Relaxed surfaces of Zn4MgO5 (Pna21)

Miller indices refer to the conventional cell with roughly a = 5.6 Å, b = 16.3 Å, c = 5.2 Å. A slab's termination, or an adsorbate's site, needn't be the most stable one. Unless it was free, the lattice is the bulk crystal's, which may come from another functional.

A (150) slab with OH added as an adsorbate (1 H, 12 Mg, 61 O and 48 Zn atoms, net moment 0.8 μB), relaxed in r2SCAN with the first 60 atoms held:
122
Lattice="5.1882 0 0 0 32.4362 0 0 0 20.9054" pbc="T T F"
O 4.562 2.421 5.946
O 4.554 5.687 5.932
O 4.546 8.952 5.939
O 4.54 12.187 5.943
O 4.552 18.683 5.949
O 4.556 31.61 5.95
O 4.54 15.417 5.966
O 4.572 21.918 5.958
O 4.579 25.14 5.954
O 4.563 28.36 5.951
Mg 2.682 18.692 6.143
Mg 2.674 15.402 6.18
Zn 2.757 2.429 6.251
Zn 2.744 5.694 6.252
Zn 2.733 8.932 6.281
Zn 2.733 12.162 6.32
Zn 2.758 21.928 6.304
Zn 2.768 25.155 6.298
Zn 2.757 28.378 6.315
Zn 2.749 31.609 6.285
Mg 5.182 0.8 6.725
Mg 5.177 4.055 6.701
Zn 5.145 7.317 6.715
Zn 5.158 17.049 6.738
Zn 5.165 29.992 6.727
O 1.939 4.058 6.85
Zn 5.147 10.572 6.755
Zn 5.15 13.801 6.772
O 1.963 17.056 6.827
Zn 5.176 20.286 6.769
Zn 0 23.528 6.778
Zn 5.18 26.756 6.771
O 1.942 0.805 6.874
O 1.928 7.305 6.877
O 1.923 10.542 6.912
O 1.935 13.791 6.9
O 1.971 20.301 6.915
O 1.954 26.76 6.945
O 1.94 29.994 6.918
O 1.967 23.545 6.957
O 4.558 4.062 8.635
O 4.552 0.814 8.655
O 4.542 7.307 8.696
O 4.526 10.559 8.723
O 4.518 13.785 8.734
O 4.52 17.046 8.695
O 4.521 20.3 8.721
O 4.534 23.544 8.742
O 4.546 26.769 8.737
O 4.538 30.003 8.71
Zn 2.586 0.819 8.813
Zn 2.594 4.061 8.785
Zn 2.584 7.304 8.809
Zn 2.564 10.553 8.845
Zn 2.547 13.79 8.836
Zn 2.545 17.047 8.78
Mg 2.555 20.287 8.838
Mg 2.567 23.541 8.872
Zn 2.575 26.769 8.882
Zn 2.573 30.014 8.85
Zn 5.168 2.45 9.526
Mg 5.158 5.686 9.546
O 1.902 12.171 9.639
Zn 5.132 12.17 9.623
Zn 5.154 18.649 9.569
Zn 5.177 21.907 9.6
Zn 0 25.153 9.623
Zn 5.18 28.397 9.595
Zn 5.166 31.639 9.557
O 1.951 2.445 9.669
O 1.939 5.667 9.666
O 1.921 8.909 9.681
Mg 5.127 8.967 9.653
O 1.91 15.437 9.664
Zn 5.116 15.384 9.653
O 1.93 18.659 9.684
O 1.947 21.908 9.709
O 1.944 31.648 9.696
O 1.964 25.152 9.771
O 1.958 28.401 9.75
O 4.417 12.149 11.385
O 4.548 2.484 11.468
O 4.556 5.725 11.467
O 4.518 18.598 11.511
O 4.524 21.868 11.537
O 4.537 28.406 11.536
O 4.536 31.669 11.493
Zn 2.582 2.487 11.633
Zn 2.581 5.733 11.624
Zn 2.551 8.985 11.635
O 4.526 9.017 11.601
Zn 2.496 12.157 11.588
Zn 2.528 15.333 11.615
O 4.5 15.289 11.603
Zn 2.546 18.583 11.641
O 4.534 25.138 11.561
Zn 2.548 21.863 11.69
Mg 2.58 25.144 11.706
Mg 2.586 28.411 11.682
Zn 2.57 31.669 11.678
Zn 0.16 0.858 12.083
Zn 0.162 4.107 12.106
Zn 0.116 7.38 12.139
Zn 0.097 16.935 12.102
Zn 0.13 20.223 12.116
Zn 0.144 23.491 12.149
Zn 0.154 30.046 12.117
Zn 0.159 26.775 12.152
O 1.817 10.561 12.348
O 1.811 13.755 12.335
O 1.97 0.872 12.442
O 1.978 4.108 12.437
O 1.947 7.339 12.432
O 1.923 16.965 12.429
O 1.949 20.215 12.444
O 1.962 30.045 12.448
O 1.958 23.5 12.461
O 1.967 26.784 12.455
Mg 5.093 10.731 12.582
Mg 5.088 13.58 12.568
O 4.829 12.159 13.936
H 5.182 12.165 14.824

A (150) slab with OH added as an adsorbate (1 H, 12 Mg, 61 O and 48 Zn atoms, net moment 0.8 μB), relaxed in r2SCAN with the first 60 atoms held:
122
Lattice="5.1882 0 0 0 32.4362 0 0 0 20.9054" pbc="T T F"
O 4.562 2.421 5.946
O 4.554 5.687 5.932
O 4.546 8.952 5.939
O 4.54 12.187 5.943
O 4.552 18.683 5.949
O 4.556 31.61 5.95
O 4.54 15.417 5.966
O 4.572 21.918 5.958
O 4.579 25.14 5.954
O 4.563 28.36 5.951
Mg 2.682 18.692 6.143
Mg 2.674 15.402 6.18
Zn 2.757 2.429 6.251
Zn 2.744 5.694 6.252
Zn 2.733 8.932 6.281
Zn 2.733 12.162 6.32
Zn 2.758 21.928 6.304
Zn 2.768 25.155 6.298
Zn 2.757 28.378 6.315
Zn 2.749 31.609 6.285
Mg 5.182 0.8 6.725
Mg 5.177 4.055 6.701
Zn 5.145 7.317 6.715
Zn 5.158 17.049 6.738
Zn 5.165 29.992 6.727
O 1.939 4.058 6.85
Zn 5.147 10.572 6.755
Zn 5.15 13.801 6.772
O 1.963 17.056 6.827
Zn 5.176 20.286 6.769
Zn 0 23.528 6.778
Zn 5.18 26.756 6.771
O 1.942 0.805 6.874
O 1.928 7.305 6.877
O 1.923 10.542 6.912
O 1.935 13.791 6.9
O 1.971 20.301 6.915
O 1.954 26.76 6.945
O 1.94 29.994 6.918
O 1.967 23.545 6.957
O 4.558 4.062 8.635
O 4.552 0.814 8.655
O 4.542 7.307 8.696
O 4.526 10.559 8.723
O 4.518 13.785 8.734
O 4.52 17.046 8.695
O 4.521 20.3 8.721
O 4.534 23.544 8.742
O 4.546 26.769 8.737
O 4.538 30.003 8.71
Zn 2.586 0.819 8.813
Zn 2.594 4.061 8.785
Zn 2.584 7.304 8.809
Zn 2.564 10.553 8.845
Zn 2.547 13.79 8.836
Zn 2.545 17.047 8.78
Mg 2.555 20.287 8.838
Mg 2.567 23.541 8.872
Zn 2.575 26.769 8.882
Zn 2.573 30.014 8.85
Zn 5.169 2.458 9.527
Mg 5.148 5.712 9.604
O 1.9 8.917 9.615
Mg 5.139 8.925 9.551
Zn 5.136 15.413 9.579
Zn 5.157 18.658 9.564
Zn 5.177 21.91 9.6
Zn 0 25.155 9.623
Zn 5.181 28.398 9.595
Zn 5.167 31.642 9.556
O 1.953 2.442 9.67
O 1.939 5.662 9.658
Zn 5.111 12.131 9.705
O 1.912 12.175 9.707
O 1.921 15.433 9.672
O 1.931 18.657 9.681
O 1.948 21.908 9.709
O 1.945 31.647 9.697
O 1.964 25.153 9.77
O 1.959 28.401 9.751
O 4.419 8.929 11.32
O 4.558 2.519 11.477
O 4.522 15.368 11.521
O 4.519 18.644 11.5
O 4.524 21.897 11.534
O 4.539 28.425 11.536
O 4.54 31.691 11.494
Zn 2.589 2.504 11.625
Zn 2.574 5.75 11.615
O 4.553 5.788 11.552
Zn 2.507 8.958 11.555
Zn 2.543 15.371 11.633
Zn 2.551 18.619 11.649
O 4.535 25.159 11.559
Zn 2.534 12.122 11.659
O 4.519 12.056 11.65
Zn 2.55 21.889 11.691
Mg 2.581 25.162 11.705
Mg 2.588 28.427 11.682
Zn 2.573 31.686 11.676
Zn 0.163 0.886 12.079
Zn 0.15 4.158 12.127
Zn 0.127 17.005 12.082
Zn 0.136 20.261 12.121
Zn 0.156 30.066 12.115
Zn 0.146 23.515 12.152
Zn 0.161 26.794 12.152
O 1.868 7.336 12.315
Mg 0.044 13.728 12.251
O 1.975 0.891 12.438
O 1.977 4.12 12.426
Zn 5.15 7.489 12.449
O 1.834 10.516 12.373
O 1.92 13.76 12.43
O 1.94 16.999 12.445
O 1.965 30.063 12.446
Mg 5.105 10.323 12.526
O 1.953 20.246 12.453
O 1.959 23.523 12.466
O 1.968 26.801 12.455
O 4.92 8.837 13.881
H 0.365 8.739 14.596

A (150) slab with OH added as an adsorbate (1 H, 12 Mg, 61 O and 48 Zn atoms, net moment 0.8 μB), relaxed in r2SCAN with the first 60 atoms held:
122
Lattice="5.1882 0 0 0 32.4362 0 0 0 20.9054" pbc="T T F"
O 4.562 2.421 5.946
O 4.554 5.687 5.932
O 4.546 8.952 5.939
O 4.54 12.187 5.943
O 4.552 18.683 5.949
O 4.556 31.61 5.95
O 4.54 15.417 5.966
O 4.572 21.918 5.958
O 4.579 25.14 5.954
O 4.563 28.36 5.951
Mg 2.682 18.692 6.143
Mg 2.674 15.402 6.18
Zn 2.757 2.429 6.251
Zn 2.744 5.694 6.252
Zn 2.733 8.932 6.281
Zn 2.733 12.162 6.32
Zn 2.758 21.928 6.304
Zn 2.768 25.155 6.298
Zn 2.757 28.378 6.315
Zn 2.749 31.609 6.285
Mg 5.182 0.8 6.725
Mg 5.177 4.055 6.701
Zn 5.145 7.317 6.715
Zn 5.158 17.049 6.738
Zn 5.165 29.992 6.727
O 1.939 4.058 6.85
Zn 5.147 10.572 6.755
Zn 5.15 13.801 6.772
O 1.963 17.056 6.827
Zn 5.176 20.286 6.769
Zn 0 23.528 6.778
Zn 5.18 26.756 6.771
O 1.942 0.805 6.874
O 1.928 7.305 6.877
O 1.923 10.542 6.912
O 1.935 13.791 6.9
O 1.971 20.301 6.915
O 1.954 26.76 6.945
O 1.94 29.994 6.918
O 1.967 23.545 6.957
O 4.558 4.062 8.635
O 4.552 0.814 8.655
O 4.542 7.307 8.696
O 4.526 10.559 8.723
O 4.518 13.785 8.734
O 4.52 17.046 8.695
O 4.521 20.3 8.721
O 4.534 23.544 8.742
O 4.546 26.769 8.737
O 4.538 30.003 8.71
Zn 2.586 0.819 8.813
Zn 2.594 4.061 8.785
Zn 2.584 7.304 8.809
Zn 2.564 10.553 8.845
Zn 2.547 13.79 8.836
Zn 2.545 17.047 8.78
Mg 2.555 20.287 8.838
Mg 2.567 23.541 8.872
Zn 2.575 26.769 8.882
Zn 2.573 30.014 8.85
Zn 5.16 2.445 9.505
O 1.921 2.447 9.602
Mg 5.142 5.637 9.606
Mg 5.148 8.917 9.576
Zn 5.139 12.165 9.629
Zn 5.142 15.424 9.572
Zn 5.158 18.663 9.563
Zn 5.178 21.914 9.599
Zn 0 25.16 9.624
Zn 5.179 28.408 9.599
Zn 5.144 31.678 9.63
O 1.935 5.682 9.661
O 1.928 8.922 9.686
O 1.927 12.172 9.712
O 1.925 15.431 9.672
O 1.932 18.656 9.682
O 1.948 21.907 9.709
O 1.957 28.397 9.748
O 1.934 31.641 9.687
O 1.964 25.151 9.77
O 4.418 2.465 11.274
O 4.565 8.873 11.505
O 4.535 15.415 11.51
O 4.523 18.675 11.498
O 4.525 21.923 11.533
O 4.537 28.469 11.543
Zn 2.515 2.474 11.552
O 4.536 5.574 11.552
Zn 2.559 5.651 11.62
Zn 2.577 8.901 11.633
O 4.56 12.137 11.582
Zn 2.559 15.404 11.634
O 4.535 25.187 11.561
O 4.521 31.787 11.583
Zn 2.564 12.147 11.667
Zn 2.557 18.645 11.651
Zn 2.551 21.911 11.691
Mg 2.58 25.184 11.705
Mg 2.58 28.451 11.677
Zn 2.543 31.714 11.66
Zn 0.125 7.21 12.122
Zn 0.143 17.05 12.083
Zn 0.141 20.293 12.122
Zn 0.155 26.834 12.148
Zn 0.124 30.14 12.123
Mg 0.082 13.796 12.226
Zn 0.147 23.546 12.151
O 1.866 0.889 12.34
O 1.867 4.06 12.339
Mg 0.086 10.49 12.264
Zn 5.16 1.041 12.438
Zn 5.162 3.89 12.441
O 1.953 7.277 12.431
O 1.95 13.785 12.435
O 1.943 30.085 12.428
O 1.96 10.512 12.452
O 1.952 17.023 12.453
O 1.956 20.267 12.457
O 1.96 23.542 12.467
O 1.963 26.822 12.452
O 4.904 2.464 13.822
H 0.44 2.461 14.457

A (150) slab (12 Mg, 60 O and 48 Zn atoms), relaxed in r2SCAN with the first 60 atoms held:
120
Lattice="5.1882 0 0 0 32.4362 0 0 0 20.9054" pbc="T T F"
O 4.562 2.421 5.946
O 4.554 5.687 5.932
O 4.546 8.952 5.939
O 4.54 12.187 5.943
O 4.552 18.683 5.949
O 4.556 31.61 5.95
O 4.54 15.417 5.966
O 4.572 21.918 5.958
O 4.579 25.14 5.954
O 4.563 28.36 5.951
Mg 2.682 18.692 6.143
Mg 2.674 15.402 6.18
Zn 2.757 2.429 6.251
Zn 2.744 5.694 6.252
Zn 2.733 8.932 6.281
Zn 2.733 12.162 6.32
Zn 2.758 21.928 6.304
Zn 2.768 25.155 6.298
Zn 2.757 28.378 6.315
Zn 2.749 31.609 6.285
Mg 5.182 0.8 6.725
Mg 5.177 4.055 6.701
Zn 5.145 7.317 6.715
Zn 5.158 17.049 6.738
Zn 5.165 29.992 6.727
O 1.939 4.058 6.85
Zn 5.147 10.572 6.755
Zn 5.15 13.801 6.772
O 1.963 17.056 6.827
Zn 5.176 20.286 6.769
Zn 0 23.528 6.778
Zn 5.18 26.756 6.771
O 1.942 0.805 6.874
O 1.928 7.305 6.877
O 1.923 10.542 6.912
O 1.935 13.791 6.9
O 1.971 20.301 6.915
O 1.954 26.76 6.945
O 1.94 29.994 6.918
O 1.967 23.545 6.957
O 4.558 4.062 8.635
O 4.552 0.814 8.655
O 4.542 7.307 8.696
O 4.526 10.559 8.723
O 4.518 13.785 8.734
O 4.52 17.046 8.695
O 4.521 20.3 8.721
O 4.534 23.544 8.742
O 4.546 26.769 8.737
O 4.538 30.003 8.71
Zn 2.586 0.819 8.813
Zn 2.594 4.061 8.785
Zn 2.584 7.304 8.809
Zn 2.564 10.553 8.845
Zn 2.547 13.79 8.836
Zn 2.545 17.047 8.78
Mg 2.555 20.287 8.838
Mg 2.567 23.541 8.872
Zn 2.575 26.769 8.882
Zn 2.573 30.014 8.85
Zn 5.168 2.446 9.524
Mg 5.162 5.675 9.534
Mg 5.149 8.928 9.568
Zn 5.139 12.169 9.627
Zn 5.142 15.426 9.569
Zn 5.158 18.662 9.562
Zn 5.177 21.911 9.598
Zn 0 25.154 9.622
Zn 5.18 28.396 9.594
Zn 5.166 31.638 9.556
O 1.951 2.447 9.669
O 1.94 5.671 9.665
O 1.928 8.915 9.685
O 1.926 12.17 9.711
O 1.925 15.431 9.672
O 1.932 18.657 9.683
O 1.948 21.909 9.71
O 1.944 31.648 9.696
O 1.964 25.153 9.771
O 1.958 28.401 9.751
O 4.564 5.67 11.449
O 4.549 2.454 11.462
O 4.569 8.914 11.491
O 4.534 15.428 11.506
O 4.52 18.676 11.495
O 4.522 21.912 11.53
O 4.535 28.409 11.532
O 4.534 31.656 11.489
Zn 2.586 2.458 11.634
Zn 2.595 5.686 11.627
Zn 2.585 8.929 11.637
O 4.56 12.16 11.576
Zn 2.56 15.416 11.634
O 4.532 25.158 11.557
Zn 2.567 12.167 11.666
Zn 2.556 18.646 11.651
Zn 2.551 21.901 11.691
Mg 2.581 25.161 11.705
Mg 2.587 28.414 11.682
Zn 2.571 31.657 11.678
Zn 0.165 0.835 12.09
Zn 0.176 4.059 12.106
Zn 0.169 7.286 12.1
Zn 0.145 17.057 12.086
Zn 0.142 20.286 12.127
Zn 0.156 30.041 12.123
Mg 0.085 13.816 12.224
Zn 0.148 23.522 12.158
Zn 0.161 26.786 12.157
Mg 0.093 10.524 12.262
O 1.984 7.298 12.448
O 1.952 13.799 12.44
O 1.972 0.853 12.455
O 1.987 4.074 12.451
O 1.965 10.533 12.457
O 1.952 17.03 12.463
O 1.955 20.265 12.467
O 1.959 23.53 12.476
O 1.966 26.795 12.463
O 1.962 30.041 12.458

A (150) slab (12 Mg, 60 O and 48 Zn atoms), relaxed in HSE06+D4 with the first 60 atoms held:
120
Lattice="5.1882 0 0 0 32.4362 0 0 0 20.9054" pbc="T T F"
O 4.562 2.421 5.946
O 4.554 5.687 5.932
O 4.546 8.952 5.939
O 4.54 12.187 5.943
O 4.552 18.683 5.949
O 4.556 31.61 5.95
O 4.54 15.417 5.966
O 4.572 21.918 5.958
O 4.579 25.14 5.954
O 4.563 28.36 5.951
Mg 2.682 18.692 6.143
Mg 2.674 15.402 6.18
Zn 2.757 2.429 6.251
Zn 2.744 5.694 6.252
Zn 2.733 8.932 6.281
Zn 2.733 12.162 6.32
Zn 2.758 21.928 6.304
Zn 2.768 25.155 6.298
Zn 2.757 28.378 6.315
Zn 2.749 31.609 6.285
Mg 5.182 0.8 6.725
Mg 5.177 4.055 6.701
Zn 5.145 7.317 6.715
Zn 5.158 17.049 6.738
Zn 5.165 29.992 6.727
O 1.939 4.058 6.85
Zn 5.147 10.572 6.755
Zn 5.15 13.801 6.772
O 1.963 17.056 6.827
Zn 5.176 20.286 6.769
Zn 0 23.528 6.778
Zn 5.18 26.756 6.771
O 1.942 0.805 6.874
O 1.928 7.305 6.877
O 1.923 10.542 6.912
O 1.935 13.791 6.9
O 1.971 20.301 6.915
O 1.954 26.76 6.945
O 1.94 29.994 6.918
O 1.967 23.545 6.957
O 4.558 4.062 8.635
O 4.552 0.814 8.655
O 4.542 7.307 8.696
O 4.526 10.559 8.723
O 4.518 13.785 8.734
O 4.52 17.046 8.695
O 4.521 20.3 8.721
O 4.534 23.544 8.742
O 4.546 26.769 8.737
O 4.538 30.003 8.71
Zn 2.586 0.819 8.813
Zn 2.594 4.061 8.785
Zn 2.584 7.304 8.809
Zn 2.564 10.553 8.845
Zn 2.547 13.79 8.836
Zn 2.545 17.047 8.78
Mg 2.555 20.287 8.838
Mg 2.567 23.541 8.872
Zn 2.575 26.769 8.882
Zn 2.573 30.014 8.85
Zn 5.171 2.439 9.516
Mg 5.162 5.674 9.534
Zn 5.169 31.637 9.544
Mg 5.15 8.934 9.557
Zn 5.142 12.171 9.612
Zn 5.143 15.426 9.56
Zn 5.159 18.66 9.554
Zn 5.18 21.914 9.587
Zn 0.002 25.154 9.607
Zn 5.181 28.396 9.582
O 1.951 2.446 9.659
O 1.938 5.671 9.665
O 1.922 8.917 9.675
O 1.926 12.17 9.7
O 1.923 15.43 9.662
O 1.933 18.66 9.671
O 1.951 21.91 9.693
O 1.957 28.401 9.738
O 1.944 31.648 9.683
O 1.964 25.149 9.755
O 4.553 2.454 11.455
O 4.568 5.673 11.455
O 4.567 8.922 11.478
O 4.536 15.42 11.496
O 4.526 18.67 11.488
O 4.531 21.913 11.519
O 4.532 25.159 11.54
O 4.534 28.407 11.518
O 4.541 31.653 11.476
Zn 2.588 2.457 11.619
Zn 2.594 5.686 11.64
Zn 2.582 8.93 11.627
O 4.559 12.162 11.561
Zn 2.561 15.414 11.619
Zn 2.559 18.645 11.637
Zn 2.568 12.168 11.654
Zn 2.558 21.908 11.672
Mg 2.584 25.163 11.676
Mg 2.589 28.41 11.655
Zn 2.576 31.652 11.657
Zn 0.157 0.833 12.086
Zn 0.164 4.055 12.125
Zn 0.155 7.3 12.117
Zn 0.135 17.048 12.087
Zn 0.136 20.284 12.12
Zn 0.144 23.528 12.15
Zn 0.156 26.785 12.146
Zn 0.151 30.035 12.114
Mg 0.093 10.531 12.229
Mg 0.087 13.81 12.196
O 1.968 0.847 12.427
O 1.98 4.068 12.44
O 1.974 7.303 12.438
O 1.952 10.536 12.435
O 1.942 13.798 12.417
O 1.947 17.029 12.436
O 1.953 20.27 12.436
O 1.959 23.538 12.444
O 1.967 26.792 12.425
O 1.962 30.031 12.426
